Relaxed point defects in AgHg2AlS4 (I-42m)

Each is one defect in a periodic cell, named by the atoms that it adds and removes. Nearby atoms may have rearranged, and its site needn't be the most stable one. Unless it was free, the lattice is the bulk crystal's, which may come from another functional.

One interstitial Li atom (Ag12Al12Hg24LiS48, charge +1), loosely relaxed in r2SCAN:
97
Lattice="-8.7549 -8.7549 -5.5279 8.7549 -8.7549 -5.5279 5.8366 -5.8366 11.0558" pbc="T T T"
S -1.591 -15.914 -9.81
Hg -0.023 -14.613 -8.264
S 1.346 -16.176 -6.766
S -1.33 -12.988 -6.779
S 4.552 -13.004 -6.817
Ag -2.912 -14.586 -5.532
Ag 2.918 -14.582 -5.523
Li 5.833 -14.593 -5.527
Al 0.001 -11.663 -5.524
Al 5.833 -11.651 -5.523
Ag -2.902 -8.776 -5.542
S 1.349 -18.851 -4.313
S -4.5 -13.001 -4.276
S 1.34 -13.001 -4.286
S -1.322 -10.326 -4.265
S 4.494 -10.326 -4.281
S -4.544 -7.222 -4.31
S 1.356 -7.125 -4.282
S 4.547 -16.185 -4.243
S 7.114 -13.008 -4.232
Hg -2.913 -5.84 -3.02
Hg -0.023 -14.575 -2.789
Hg -2.913 -11.674 -2.766
Hg 2.904 -11.638 -2.805
Hg 0.104 -8.771 -2.827
Hg 5.833 -8.75 -2.768
Hg 2.955 -5.796 -2.758
Hg 2.812 -17.545 -2.707
Hg 8.854 -11.659 -2.702
Hg -5.858 -8.792 -2.724
Hg 5.834 -14.608 -2.509
S 4.257 -19.08 -1.271
S 1.58 -15.881 -1.253
S -1.587 -13.259 -1.252
S -4.261 -10.104 -1.254
S 7.431 -10.096 -1.268
S -1.637 -7.425 -1.292
S 4.251 -7.423 -1.257
S 7.472 -15.989 -1.224
S 4.223 -13.203 -1.218
S 1.566 -10.094 -1.236
S 1.575 -4.254 -1.242
Ag 5.839 -23.312 0
Al 2.927 -20.411 -0.011
Ag 0.005 -17.498 -0.012
Ag 5.834 -17.535 0.02
Al 2.921 -14.573 0.019
Al 8.766 -14.622 0.022
Ag -0.003 -11.701 0.017
Ag 5.861 -11.643 0.031
Al -2.923 -8.781 -0.007
Al 2.913 -8.751 -0.008
Al 8.754 -8.757 -0.011
Ag -0.006 -5.831 0
Al 2.917 -2.924 0
S 1.596 -19.069 1.232
S -1.581 -15.926 1.245
S 4.268 -15.911 1.242
S 7.421 -13.275 1.235
S -1.579 -10.098 1.237
S 1.57 -7.423 1.234
S 7.424 -7.427 1.236
S 1.568 -1.585 1.232
S 7.41 -19.136 1.257
S 10.094 -15.939 1.29
S 1.586 -13.254 1.274
S 4.238 -10.082 1.251
Hg 8.645 -17.479 2.718
Hg -2.926 -11.672 2.738
Hg 8.758 -11.681 2.734
Hg 0.032 -8.814 2.719
Hg 2.943 -5.864 2.74
Hg 2.924 -17.492 2.76
Hg -0.004 -14.595 2.766
Hg 5.836 -14.578 2.771
Hg 11.692 -14.589 2.786
Hg 2.928 -11.672 2.776
Hg 5.839 -8.758 2.752
S 7.193 -10.338 4.248
S 1.326 -16.179 4.278
S 7.182 -16.155 4.307
S -1.346 -12.998 4.254
S 4.51 -12.999 4.294
S 10.351 -12.986 4.262
S 1.341 -10.347 4.297
S 4.506 -7.178 4.271
S 1.347 -4.555 4.282
Ag 8.777 -14.554 5.534
Al -0.008 -11.687 5.51
Al 5.852 -11.651 5.507
Ag 2.903 -8.727 5.521
Al 5.836 -5.845 5.521
Ag 2.923 -2.947 5.513
S 4.547 -10.287 6.748
S 4.501 -4.52 6.773
Hg 5.855 -8.704 8.34
S 4.262 -7.41 9.83
